Relaxed point defects in MgO2 (Pa-3)

Each is one defect in a periodic cell, named by the atoms that it adds and removes. Nearby atoms may have rearranged, and its site needn't be the most stable one. Unless it was free, the lattice is the bulk crystal's, which may come from another functional.

N in place of one O atom (Mg32NO63, charge -1), loosely relaxed in r2SCAN:
96
Lattice="9.6685 0 0 0 9.6685 0 0 0 9.6685" pbc="T T T"
Mg 7.12 2.388 0.002
Mg 9.663 4.811 0.002
O 2.949 9.165 0.264
O 2.821 4.387 0.444
O 7.676 4.352 0.435
O 4.437 6.767 0.411
O 9.252 6.809 0.417
O 7.738 9.208 0.419
O 9.27 1.989 0.455
O 2.778 1.709 1.497
O 1.987 6.852 1.922
O 0.483 9.231 1.95
O 5.347 9.215 1.89
O 6.797 1.969 1.996
O 0.427 4.435 1.99
O 5.264 4.373 1.997
O 6.86 6.794 1.961
Mg 2.589 9.507 2.257
Mg 4.764 2.399 2.405
Mg 7.242 4.82 2.427
Mg 2.417 4.962 2.438
Mg 4.906 7.24 2.383
Mg 9.667 7.268 2.394
Mg 7.28 9.66 2.431
N 2.032 2.219 2.534
Mg 9.599 2.46 2.466
O 4.516 0.35 2.843
O 9.262 0.413 2.812
O 4.451 5.303 2.843
O 9.218 5.296 2.848
O 2.906 7.623 2.816
O 7.698 7.672 2.833
O 7.648 2.841 2.866
O 2.891 3.18 3.079
O 2.04 1.195 3.551
O 6.821 0.403 4.404
O 5.297 2.836 4.413
O 6.83 5.272 4.412
O 1.977 5.356 4.445
O 0.449 7.675 4.359
O 5.284 7.675 4.389
O 0.385 2.968 4.46
Mg 0.331 0.047 4.765
Mg 7.255 2.367 4.847
Mg 4.849 4.814 4.827
Mg 7.268 7.293 4.827
Mg 9.658 4.897 4.855
Mg 2.459 7.329 4.869
Mg 4.672 9.627 4.866
Mg 2.48 2.541 4.958
O 2.729 9.208 5.248
O 7.773 9.249 5.23
O 4.439 1.994 5.311
O 9.277 1.97 5.262
O 7.687 4.393 5.273
O 2.855 4.524 5.322
O 4.446 6.781 5.252
O 9.241 6.858 5.255
O 1.943 1.971 6.81
O 6.833 1.97 6.84
O 0.417 4.403 6.836
O 5.277 4.366 6.832
O 1.972 6.805 6.822
O 6.845 6.802 6.804
O 5.318 9.191 6.798
O 0.44 9.252 6.805
Mg 2.464 9.59 7.124
Mg 2.407 4.878 7.249
Mg 4.854 7.216 7.235
Mg 0.009 7.274 7.237
Mg 7.299 9.646 7.194
Mg 4.878 2.388 7.346
Mg 9.643 2.409 7.259
Mg 7.253 4.823 7.251
O 2.864 2.891 7.548
O 4.43 0.391 7.633
O 9.242 0.43 7.687
O 7.675 2.844 7.718
O 4.416 5.223 7.711
O 9.227 5.279 7.698
O 2.876 7.621 7.685
O 7.699 7.665 7.681
O 2.062 0.372 9.1
O 6.88 0.392 9.206
O 0.472 2.84 9.241
O 1.972 5.249 9.229
O 6.804 5.222 9.246
O 5.297 7.639 9.212
O 0.454 7.672 9.224
Mg 2.529 2.44 9.427
O 5.022 2.548 9.423
Mg 0.054 0.013 9.647
Mg 4.916 0.007 9.57
Mg 2.453 7.21 9.614
Mg 4.838 4.663 9.666
Mg 7.266 7.228 9.652

N in place of one O atom (Mg32NO63, charge +1, atomic moments summing to 1.5 μB), loosely relaxed in r2SCAN:
96
Lattice="9.6685 0 0 0 9.6685 0 0 0 9.6685" pbc="T T T"
O 4.387 1.985 0.445
O 9.256 1.992 0.449
O 2.843 4.385 0.442
O 7.684 4.394 0.435
O 4.396 6.817 0.435
O 9.24 6.823 0.433
O 7.686 9.234 0.434
O 2.853 9.25 0.45
O 6.856 1.963 1.963
O 0.445 4.387 1.985
O 5.251 4.385 1.976
O 6.823 6.824 1.976
O 1.964 6.855 1.963
O 5.257 9.244 1.986
O 0.449 9.256 1.991
N 2.102 2.102 2.101
Mg 4.949 2.393 2.404
Mg 9.515 2.45 2.436
Mg 2.405 4.948 2.392
Mg 7.237 4.856 2.41
Mg 4.856 7.239 2.414
Mg 9.648 7.257 2.415
Mg 2.436 9.516 2.449
Mg 7.259 9.648 2.419
O 4.385 0.443 2.842
O 2.838 2.837 2.837
O 4.391 5.251 2.841
O 9.24 5.252 2.844
O 9.251 0.45 2.852
O 7.62 2.872 2.87
O 2.87 7.621 2.872
O 7.681 7.68 2.853
O 1.985 0.445 4.387
O 6.816 0.436 4.395
O 0.443 2.843 4.384
O 5.251 2.84 4.39
O 1.976 5.252 4.384
O 6.815 5.267 4.397
O 0.436 7.683 4.393
O 5.26 7.678 4.397
Mg 4.834 4.834 4.833
Mg 9.66 4.837 4.837
Mg 7.247 7.25 4.838
Mg 4.838 9.659 4.836
Mg 9.663 9.662 4.841
Mg 2.393 2.405 4.947
Mg 7.239 2.414 4.855
Mg 2.411 7.237 4.855
O 2.841 4.391 5.25
O 4.385 1.977 5.251
O 9.244 1.988 5.256
O 7.679 4.398 5.259
O 4.397 6.816 5.266
O 9.238 6.822 5.261
O 2.845 9.24 5.251
O 7.679 9.237 5.26
O 6.825 1.976 6.821
O 0.436 4.396 6.816
O 5.267 4.397 6.815
O 1.977 6.822 6.824
O 6.818 6.817 6.817
O 0.434 9.241 6.822
O 5.262 9.238 6.821
O 1.963 1.964 6.854
Mg 4.856 2.411 7.236
Mg 7.249 4.839 7.247
Mg 2.414 4.856 7.239
Mg 4.839 7.247 7.249
Mg 9.66 7.253 7.25
Mg 9.648 2.42 7.258
Mg 2.416 9.648 7.257
Mg 7.251 9.659 7.252
O 2.871 2.87 7.621
O 4.394 0.435 7.683
O 9.234 0.435 7.686
O 7.679 2.854 7.681
O 4.398 5.26 7.678
O 9.237 5.262 7.679
O 2.854 7.682 7.679
O 7.681 7.681 7.681
O 6.822 0.434 9.24
O 5.252 2.844 9.24
O 0.451 2.852 9.25
O 1.987 5.257 9.244
O 6.821 5.262 9.238
O 0.435 7.685 9.233
O 5.262 7.679 9.236
O 1.991 0.449 9.256
Mg 2.449 2.436 9.516
Mg 7.257 2.416 9.648
Mg 2.42 7.258 9.648
Mg 4.837 4.838 9.659
Mg 9.662 4.841 9.662
Mg 7.252 7.251 9.659
Mg 4.842 9.663 9.661
Mg 9.665 9.666 9.665

N in place of one O atom (Mg64NO127, atomic moments summing to 0.8 μB), loosely relaxed in r2SCAN:
192
Lattice="9.6685 9.6685 0 9.6685 0 -9.6685 0 9.6685 -9.6685" pbc="T T T"
O 12.555 11.402 -17.851
O 10.156 9.27 -17.358
O 16.494 16.492 -17.354
O 14.897 14.058 -17.326
N 11.718 12.01 -17.009
Mg 14.464 12.086 -16.921
Mg 16.897 14.5 -16.918
O 9.263 10.121 -16.504
O 14.075 14.975 -16.477
O 17.361 17.357 -16.493
O 12.503 12.769 -16.21
O 10.108 7.699 -14.95
O 11.686 10.13 -14.969
O 6.831 10.104 -14.947
O 10.078 12.537 -14.891
O 14.926 12.515 -14.917
O 16.478 14.936 -14.934
O 11.632 14.972 -14.885
O 14.938 17.358 -14.946
Mg 9.689 9.688 -14.517
Mg 14.518 9.659 -14.463
Mg 16.906 12.085 -14.5
Mg 14.488 14.506 -14.497
Mg 16.92 16.921 -14.512
Mg 12.061 12.122 -14.363
O 9.244 6.833 -14.084
O 7.699 9.237 -14.087
O 12.518 9.248 -14.078
O 17.348 14.072 -14.074
O 14.071 16.497 -14.08
O 9.213 11.657 -14.043
O 14.064 11.651 -14.047
O 12.503 14.132 -14.007
O 10.094 4.409 -12.529
O 6.823 6.813 -12.528
O 11.647 6.835 -12.533
O 5.279 9.214 -12.547
O 10.106 9.242 -12.528
O 14.937 9.223 -12.496
O 6.803 11.639 -12.508
O 11.623 11.65 -12.458
O 16.49 11.651 -12.51
O 10.078 14.067 -12.497
O 14.928 14.068 -12.512
O 11.634 16.489 -12.527
Mg 12.072 4.866 -12.126
Mg 9.664 7.258 -12.093
Mg 7.26 9.655 -12.103
Mg 12.084 9.666 -12.078
Mg 16.924 9.666 -12.075
Mg 9.629 12.087 -12.051
Mg 14.507 12.085 -12.07
Mg 12.067 14.521 -12.057
Mg 16.917 14.501 -12.089
Mg 14.506 16.91 -12.095
Mg 4.852 12.073 -12.008
O 9.233 5.271 -11.658
O 7.685 7.678 -11.661
O 12.518 7.686 -11.663
O 4.392 10.075 -11.705
O 9.233 10.091 -11.657
O 12.517 17.341 -11.673
O 14.067 10.097 -11.647
O 7.644 12.511 -11.628
O 12.513 12.526 -11.634
O 17.355 12.52 -11.649
O 9.212 14.938 -11.638
O 14.068 14.934 -11.643
O 2.019 10.071 -10.195
O 10.143 2.854 -10.112
O 6.825 5.259 -10.098
O 11.643 5.27 -10.113
O 5.277 7.685 -10.111
O 10.101 7.688 -10.106
O 14.921 7.671 -10.093
O 6.831 10.069 -10.116
O 11.649 10.099 -10.098
O 16.498 10.103 -10.093
O 10.077 12.514 -10.085
O 14.941 12.517 -10.095
O 6.774 14.913 -10.09
O 11.632 14.928 -10.09
O 10.099 17.348 -10.101
O 5 12.244 -9.939
Mg 7.266 2.416 -9.668
Mg 4.838 4.832 -9.667
Mg 9.672 4.835 -9.669
Mg 7.255 7.243 -9.677
Mg 16.904 7.241 -9.668
Mg 12.092 7.253 -9.678
Mg 0.033 9.68 -9.68
Mg 4.86 9.704 -9.744
Mg 9.658 9.678 -9.669
Mg 14.506 9.668 -9.667
Mg 7.082 12.076 -9.67
Mg 12.073 12.085 -9.661
Mg 4.814 14.345 -9.673
Mg 9.636 14.489 -9.66
Mg 12.091 16.901 -9.7
O 2.892 9.194 -9.349
O 9.287 1.998 -9.226
O 7.693 4.399 -9.231
O 12.477 4.399 -9.222
O 4.41 6.822 -9.246
O 9.24 6.821 -9.239
O 14.067 6.78 -9.24
O 7.688 9.216 -9.237
O 12.519 9.235 -9.238
O 17.371 9.233 -9.239
O 9.182 11.655 -9.242
O 14.067 11.654 -9.238
O 7.64 14.039 -9.233
O 12.514 14.07 -9.238
O 9.229 16.488 -9.237
O 6.825 1.989 -7.686
O 5.266 4.401 -7.686
O 10.088 4.439 -7.665
O 1.989 6.82 -7.705
O 6.823 6.821 -7.688
O 11.632 6.869 -7.694
O 10.092 9.245 -7.685
O 14.942 9.242 -7.689
O 5.272 9.26 -7.734
O 6.78 11.645 -7.666
O 11.638 11.655 -7.686
O 10.088 14.072 -7.685
Mg 7.263 0.002 -7.26
Mg 4.854 7.249 -7.265
Mg 0.005 7.263 -7.264
Mg 14.51 7.262 -7.268
Mg 2.508 9.571 -7.298
Mg 7.245 9.672 -7.253
Mg 12.083 9.675 -7.261
Mg 9.641 12.088 -7.268
Mg 14.5 12.086 -7.257
Mg 12.08 14.503 -7.262
Mg 9.596 2.463 -7.221
Mg 7.24 4.846 -7.246
Mg 12.068 4.959 -7.224
Mg 9.648 7.271 -7.25
O 7.654 2.866 -6.802
O 4.401 5.268 -6.824
O 9.213 5.295 -6.8
O 2.873 7.649 -6.828
O 7.668 7.693 -6.813
O 12.519 7.699 -6.821
O 4.469 10.056 -6.753
O 9.224 10.105 -6.821
O 14.072 10.104 -6.828
O 7.653 12.515 -6.815
O 12.511 12.519 -6.83
O 9.221 14.944 -6.829
O 5.258 2.847 -5.273
O 1.971 5.283 -5.29
O 6.807 5.27 -5.256
O 5.266 7.676 -5.263
O 10.09 7.692 -5.264
O 6.821 10.094 -5.257
O 11.645 10.101 -5.287
O 10.087 12.521 -5.284
Mg 12.085 12.087 -4.856
Mg 4.84 0.006 -4.847
Mg 7.228 2.42 -4.817
Mg 4.826 4.825 -4.833
Mg 9.652 4.855 -4.811
Mg 2.421 7.258 -4.844
Mg 7.245 7.253 -4.825
Mg 12.081 7.266 -4.83
Mg 9.66 9.676 -4.841
Mg 9.659 14.507 -4.849
O 4.403 1.982 -4.397
O 2.833 4.414 -4.429
O 7.67 4.403 -4.391
O 4.4 6.814 -4.396
O 9.225 6.833 -4.395
O 7.687 9.233 -4.392
O 12.52 9.238 -4.434
O 9.223 11.659 -4.416
O 1.952 1.971 -2.907
O 10.089 9.235 -2.862
O 5.257 4.384 -2.845
O 6.812 6.814 -2.844
Mg 12.083 9.641 -2.474
Mg 7.232 4.83 -2.405
Mg 4.833 7.229 -2.399
Mg 9.655 7.253 -2.412
Mg 9.656 12.092 -2.435
O 2.849 2.884 -2.142
O 4.386 5.234 -1.97
O 7.674 7.677 -1.975
O 9.24 10.107 -1.99
Mg 2.526 2.464 -0.266

Na in place of one Mg atom (Mg31NaO64, charge -1), relaxed in r2SCAN:
96
Lattice="9.6685 0 0 0 9.6685 0 0 0 9.6685" pbc="T T T"
Mg 2.412 7.265 0.003
O 4.414 1.998 0.44
O 2.865 4.389 0.435
O 7.665 4.4 0.416
O 4.398 6.81 0.429
O 9.223 6.775 0.439
O 2.896 9.226 0.443
O 9.203 2.145 0.468
O 7.529 9.198 0.462
O 1.995 1.993 1.992
O 6.819 1.993 1.991
O 0.444 4.412 1.996
O 5.271 4.401 1.987
O 1.994 6.817 1.991
O 6.813 6.804 1.987
O 5.268 9.249 2.003
O 0.471 9.203 2.138
Mg 2.414 0 2.409
Mg 7.267 0.005 2.407
Mg 0.002 2.413 2.41
Mg 4.837 2.414 2.418
Mg 2.422 4.836 2.411
Mg 7.261 4.83 2.406
Mg 4.84 7.26 2.405
Mg 9.663 7.256 2.399
O 4.407 5.269 2.85
O 7.675 7.676 2.848
O 4.391 0.439 2.862
O 9.228 0.446 2.892
O 2.859 2.858 2.857
O 7.679 2.857 2.862
O 9.237 5.27 2.857
O 2.865 7.678 2.854
O 1.998 0.442 4.41
O 6.81 0.432 4.394
O 0.439 2.863 4.387
O 5.271 2.851 4.402
O 1.99 5.269 4.399
O 6.817 5.262 4.396
O 0.42 7.663 4.397
O 5.268 7.678 4.395
Mg 4.835 -0.001 4.832
Mg 2.415 2.42 4.834
Mg 7.26 2.408 4.837
Mg 0.001 4.834 4.832
Mg 4.835 4.834 4.832
Mg 7.255 7.247 4.829
Mg 2.409 7.26 4.827
Mg 0.001 9.667 4.833
O 4.402 1.99 5.267
O 9.249 2.004 5.264
O 2.853 4.405 5.267
O 7.68 4.398 5.264
O 4.399 6.817 5.26
O 9.231 6.804 5.276
O 2.86 9.236 5.267
O 7.671 9.226 5.251
O 1.994 1.992 6.815
O 6.805 1.989 6.809
O 0.433 4.397 6.807
O 5.264 4.397 6.814
O 1.992 6.811 6.801
O 6.811 6.809 6.806
O 0.442 9.222 6.771
O 5.279 9.229 6.802
Mg 4.833 7.253 7.245
Mg 0.006 2.411 7.263
Mg 4.83 2.408 7.258
Mg 2.41 4.839 7.257
Mg 7.248 4.832 7.252
Mg 0.001 7.255 7.252
Mg 2.403 9.662 7.254
Mg 7.255 9.667 7.253
O 9.198 0.467 7.52
O 4.402 0.419 7.661
O 2.856 2.865 7.676
O 7.675 2.85 7.672
O 4.4 5.266 7.676
O 9.227 5.254 7.668
O 2.851 7.675 7.672
O 7.675 7.674 7.672
O 6.774 0.442 9.22
O 2.146 0.471 9.2
O 0.447 2.895 9.223
O 5.271 2.858 9.234
O 2.005 5.266 9.247
O 6.805 5.278 9.228
O 0.466 7.527 9.194
O 5.256 7.669 9.223
Na 0.004 0.005 9.659
Mg 2.414 2.413 9.667
Mg 7.257 2.402 9.66
Mg 0.001 4.835 9.667
Mg 4.835 4.834 9.666
Mg 7.257 7.255 9.665
Mg 4.835 9.668 9.666

Na in place of one Mg atom (Mg31NaO64, charge +1, atomic moments summing to 1.8 μB), loosely relaxed in r2SCAN:
96
Lattice="9.6685 0 0 0 9.6685 0 0 0 9.6685" pbc="T T T"
Mg 2.442 2.436 0.012
Mg 2.438 7.234 0.002
O 4.425 1.985 0.437
O 2.855 4.407 0.44
O 7.68 4.42 0.421
O 4.408 6.817 0.433
O 9.226 6.807 0.433
O 2.864 9.233 0.441
O 9.208 2.152 0.461
O 7.521 9.21 0.46
O 1.988 1.988 1.985
O 6.831 1.988 1.981
O 0.44 4.423 1.985
O 5.268 4.404 1.978
O 1.983 6.83 1.984
O 6.824 6.817 1.975
O 5.25 9.245 1.987
O 0.46 9.21 2.149
Mg 2.436 0.014 2.439
Mg 7.236 0.007 2.436
Mg 0.015 2.438 2.436
Mg 4.842 2.43 2.425
Mg 2.429 4.842 2.427
Mg 7.243 4.832 2.42
Mg 4.838 7.246 2.422
Mg 9.664 7.232 2.432
O 7.69 2.848 2.848
O 2.851 2.851 2.848
O 4.408 5.267 2.847
O 9.232 5.26 2.848
O 2.851 7.69 2.843
O 7.682 7.686 2.836
O 4.407 0.444 2.853
O 9.231 0.445 2.868
O 1.986 0.439 4.422
O 6.816 0.436 4.406
O 5.268 2.849 4.404
O 0.444 2.856 4.405
O 1.981 5.266 4.402
O 6.819 5.261 4.399
O 0.426 7.679 4.417
O 5.265 7.686 4.398
Mg 0 -0.001 4.831
Mg 2.431 2.427 4.839
Mg 7.246 2.424 4.834
Mg 0 4.834 4.832
Mg 4.834 4.834 4.831
Mg 2.424 7.242 4.826
Mg 7.238 7.24 4.824
Mg 4.835 9.668 4.832
O 9.244 1.988 5.246
O 7.683 9.229 5.242
O 4.405 1.981 5.265
O 2.85 4.405 5.264
O 7.688 4.399 5.26
O 4.402 6.819 5.259
O 9.225 6.812 5.258
O 2.853 9.231 5.256
O 1.988 1.982 6.827
O 6.819 1.977 6.819
O 0.438 4.407 6.815
O 5.263 4.399 6.815
O 1.979 6.821 6.814
O 6.819 6.816 6.815
O 0.44 9.223 6.795
O 5.263 9.224 6.81
Mg 0.007 2.435 7.231
Mg 4.831 2.421 7.241
Mg 2.427 4.837 7.242
Mg 7.241 4.826 7.236
Mg 4.829 7.237 7.238
Mg 9.654 7.229 7.228
Mg 2.435 9.661 7.226
Mg 7.234 9.652 7.226
O 9.212 0.457 7.512
O 4.42 0.423 7.676
O 7.687 2.837 7.678
O 2.846 2.85 7.687
O 9.23 5.244 7.679
O 4.403 5.262 7.683
O 2.839 7.68 7.681
O 7.681 7.679 7.677
O 6.807 0.435 9.222
O 2.154 0.46 9.202
O 0.444 2.862 9.229
O 5.261 2.851 9.229
O 1.988 5.249 9.241
O 6.813 5.262 9.222
O 0.46 7.523 9.204
O 5.245 7.683 9.226
Na 0.006 0.008 9.666
Mg 4.836 -0.001 9.666
Mg 7.231 2.433 9.66
Mg 0.001 4.834 9.667
Mg 4.834 4.834 9.666
Mg 7.229 7.234 9.65

Na in place of one Mg atom (Mg31NaO64, atomic moments summing to 0.9 μB), relaxed in r2SCAN:
96
Lattice="9.6685 0 0 0 9.6685 0 0 0 9.6685" pbc="T T T"
Mg 2.428 2.425 0.003
O 4.421 1.987 0.434
O 2.863 4.394 0.436
O 7.676 4.407 0.416
O 4.404 6.81 0.427
O 9.226 6.785 0.432
O 2.875 9.227 0.438
O 9.21 2.138 0.459
O 7.524 9.201 0.456
O 1.993 1.987 1.984
O 6.828 1.986 1.981
O 0.443 4.415 1.984
O 5.271 4.399 1.979
O 1.99 6.821 1.983
O 6.82 6.807 1.976
O 5.26 9.243 1.988
O 0.465 9.202 2.139
Mg 2.426 0.005 2.425
Mg 7.252 0.003 2.423
Mg 0.01 2.425 2.417
Mg 4.842 2.419 2.418
Mg 2.425 4.836 2.416
Mg 7.254 4.827 2.409
Mg 4.841 7.248 2.41
Mg 9.665 7.24 2.412
O 2.857 2.852 2.848
O 4.408 5.265 2.844
O 9.237 5.263 2.849
O 2.86 7.682 2.844
O 7.68 7.678 2.838
O 4.401 0.438 2.853
O 9.233 0.444 2.872
O 7.686 2.849 2.852
O 1.992 0.439 4.413
O 6.814 0.431 4.398
O 5.271 2.846 4.4
O 0.443 2.857 4.391
O 1.987 5.265 4.397
O 6.819 5.259 4.394
O 0.424 7.668 4.403
O 5.268 7.679 4.393
Mg 2.423 2.421 4.833
Mg 7.256 2.413 4.832
Mg 0.002 4.831 4.828
Mg 4.836 4.831 4.828
Mg 2.417 7.248 4.823
Mg 7.249 7.24 4.823
Mg 0.002 9.665 4.826
Mg 4.836 9.664 4.828
O 7.68 9.224 5.242
O 4.405 1.982 5.262
O 9.248 1.993 5.252
O 2.853 4.403 5.262
O 7.686 4.396 5.258
O 4.402 6.815 5.255
O 9.23 6.804 5.264
O 2.858 9.231 5.257
O 1.994 1.983 6.819
O 6.814 1.978 6.811
O 0.437 4.397 6.807
O 5.265 4.396 6.812
O 1.987 6.812 6.803
O 6.816 6.809 6.808
O 0.439 9.218 6.783
O 5.271 9.224 6.803
Mg 0.009 2.421 7.241
Mg 4.833 2.412 7.245
Mg 2.419 4.835 7.247
Mg 7.247 4.824 7.24
Mg 4.831 7.242 7.237
Mg 9.663 7.234 7.237
Mg 2.421 9.657 7.232
Mg 7.246 9.654 7.231
O 9.208 0.459 7.518
O 4.412 0.419 7.668
O 7.683 2.839 7.673
O 2.853 2.854 7.68
O 9.229 5.245 7.672
O 4.403 5.261 7.677
O 2.845 7.675 7.675
O 7.68 7.673 7.672
O 6.797 0.435 9.217
O 2.149 0.461 9.198
O 0.446 2.871 9.224
O 5.269 2.85 9.228
O 1.998 5.252 9.24
O 6.811 5.266 9.22
O 0.467 7.512 9.193
O 5.252 7.674 9.222
Mg 7.25 2.419 9.658
Mg 0.002 4.83 9.662
Mg 4.837 4.83 9.662
Mg 2.424 7.241 9.666
Mg 7.245 7.236 9.653
Na 0.006 9.65 9.659
Mg 4.836 9.664 9.662

Li in place of one Mg atom (LiMg63O128, charge -1), relaxed in r2SCAN:
192
Lattice="9.6685 9.6685 0 9.6685 0 -9.6685 0 9.6685 -9.6685" pbc="T T T"
Mg 16.947 16.946 -19.334
O 14.937 14.069 -17.35
O 10.102 9.235 -17.313
O 11.662 11.663 -17.343
O 16.483 16.483 -17.349
O 9.234 10.105 -16.458
O 12.526 12.526 -16.479
O 14.071 14.936 -16.488
O 17.346 17.347 -16.484
O 10.096 7.678 -14.933
O 6.818 10.098 -14.938
O 11.659 10.102 -14.931
O 10.098 12.518 -14.939
O 14.936 12.517 -14.934
O 11.655 14.937 -14.936
O 16.486 14.936 -14.936
O 14.934 17.351 -14.935
Mg 7.254 7.254 -14.505
Mg 9.67 9.668 -14.514
Mg 7.255 12.081 -14.507
Mg 12.082 12.085 -14.506
Mg 14.502 14.502 -14.503
O 9.235 6.815 -14.063
O 7.682 9.237 -14.067
O 12.521 9.235 -14.066
O 9.238 11.657 -14.064
O 14.07 11.655 -14.069
O 12.517 14.071 -14.069
O 17.351 14.071 -14.071
O 14.069 16.486 -14.07
O 10.098 4.399 -12.519
O 6.82 6.82 -12.517
O 11.652 6.819 -12.519
O 5.274 9.235 -12.522
O 10.101 9.236 -12.518
O 14.939 9.239 -12.517
O 6.819 11.652 -12.518
O 11.653 11.653 -12.516
O 16.482 11.656 -12.523
O 10.102 14.066 -12.521
O 14.936 14.069 -12.519
O 11.656 16.483 -12.523
Mg 7.253 4.832 -12.083
Mg 12.08 4.83 -12.082
Mg 9.668 7.249 -12.087
Mg 4.832 7.254 -12.083
Mg 7.25 9.668 -12.088
Mg 12.087 9.668 -12.088
Mg 16.946 9.672 -12.059
Mg 9.669 12.088 -12.087
Mg 14.507 12.082 -12.08
Mg 12.083 14.508 -12.082
Mg 9.672 16.947 -12.06
O 9.237 5.27 -11.655
O 7.685 7.685 -11.652
O 12.516 7.684 -11.653
O 4.404 10.096 -11.659
O 9.236 10.101 -11.652
O 14.064 10.099 -11.657
O 7.684 12.516 -11.653
O 12.518 12.518 -11.652
O 17.347 12.522 -11.659
O 9.235 14.931 -11.66
O 14.071 14.934 -11.655
O 12.522 17.346 -11.658
O 10.105 2.88 -10.103
O 6.815 5.274 -10.102
O 11.657 5.273 -10.098
O 5.27 7.682 -10.1
O 10.101 7.685 -10.101
O 14.931 7.678 -10.102
O 2.024 10.102 -10.102
O 6.819 10.101 -10.101
O 11.652 10.101 -10.101
O 16.458 10.103 -10.104
O 5.271 12.521 -10.102
O 10.101 12.518 -10.101
O 14.938 12.519 -10.098
O 6.819 14.939 -10.098
O 11.659 14.933 -10.096
O 10.102 17.312 -10.102
Li 9.669 0.001 -9.667
Mg 4.834 4.834 -9.668
Mg 9.668 4.823 -9.667
Mg 2.39 7.281 -9.665
Mg 7.249 7.25 -9.669
Mg 12.088 7.25 -9.668
Mg 4.823 9.67 -9.669
Mg 9.668 9.669 -9.668
Mg 14.514 9.667 -9.668
Mg 7.249 12.087 -9.669
Mg 12.088 12.087 -9.668
Mg 16.947 12.056 -9.672
Mg 9.669 14.514 -9.67
O 9.235 2.025 -9.235
O 7.678 4.404 -9.241
O 12.518 4.398 -9.239
O 4.399 6.818 -9.239
O 9.236 6.819 -9.236
O 14.066 6.816 -9.235
O 2.879 9.234 -9.233
O 7.685 9.236 -9.236
O 12.518 9.237 -9.236
O 17.313 9.235 -9.235
O 4.406 11.659 -9.235
O 9.236 11.652 -9.236
O 14.067 11.655 -9.237
O 7.681 14.064 -9.238
O 12.522 14.063 -9.235
O 9.232 16.457 -9.234
O 6.815 1.991 -7.678
O 5.266 4.403 -7.682
O 10.102 4.406 -7.678
O 1.99 6.815 -7.678
O 6.819 6.819 -7.685
O 11.653 6.821 -7.684
O 5.273 9.238 -7.68
O 10.101 9.236 -7.685
O 14.933 9.241 -7.678
O 6.821 11.653 -7.684
O 11.652 11.653 -7.685
O 10.1 14.067 -7.682
Mg 7.281 0.003 -7.278
Mg 9.665 2.391 -7.277
Mg 7.254 4.829 -7.255
Mg 12.085 4.831 -7.254
Mg 4.83 7.255 -7.256
Mg 14.508 7.255 -7.254
Mg 2.391 9.665 -7.278
Mg 4.831 12.083 -7.252
Mg 9.669 12.088 -7.25
Mg 14.505 12.083 -7.253
Mg 7.257 14.507 -7.255
Mg 12.083 14.505 -7.254
Mg 9.665 16.947 -7.281
Mg 9.668 7.249 -7.25
Mg 7.25 9.669 -7.249
Mg 12.087 9.669 -7.249
O 7.681 2.854 -6.814
O 4.401 5.268 -6.818
O 9.235 5.271 -6.816
O 2.854 7.681 -6.814
O 7.684 7.684 -6.821
O 12.518 7.685 -6.819
O 4.398 10.098 -6.82
O 9.236 10.101 -6.819
O 14.063 10.103 -6.815
O 7.685 12.518 -6.818
O 12.517 12.517 -6.819
O 9.239 14.938 -6.818
O 5.268 2.851 -5.267
O 1.986 5.266 -5.266
O 6.819 5.266 -5.267
O 5.267 7.682 -5.268
O 10.099 7.681 -5.273
O 6.816 10.102 -5.271
O 11.655 10.1 -5.27
O 10.102 12.522 -5.274
Mg 4.834 0 -4.834
Mg 0 4.834 -4.834
Mg 4.835 4.835 -4.834
Mg 9.668 4.834 -4.834
Mg 2.414 7.254 -4.839
Mg 7.254 7.252 -4.831
Mg 12.082 7.257 -4.83
Mg 4.834 9.669 -4.834
Mg 9.667 9.669 -4.823
Mg 7.255 12.083 -4.829
Mg 12.083 12.083 -4.832
O 4.403 1.986 -4.402
O 2.851 4.401 -4.401
O 7.682 4.4 -4.401
O 4.401 6.82 -4.403
O 9.239 6.82 -4.398
O 7.678 9.235 -4.406
O 12.519 9.239 -4.399
O 9.241 11.659 -4.404
O 1.991 1.99 -2.853
O 6.811 6.811 -2.858
O 10.103 9.233 -2.879
O 5.266 4.401 -2.849
Mg 0.003 2.39 -2.387
Mg 4.829 2.414 -2.415
Mg 7.252 4.838 -2.414
Mg 4.838 7.255 -2.417
Mg 12.056 9.665 -2.39
O 2.854 2.855 -1.988
O 4.4 5.268 -1.987
O 7.675 7.675 -1.994
O 9.235 10.103 -2.025
Mg 2.391 2.391 -0.003
Mg 4.834 4.834 0
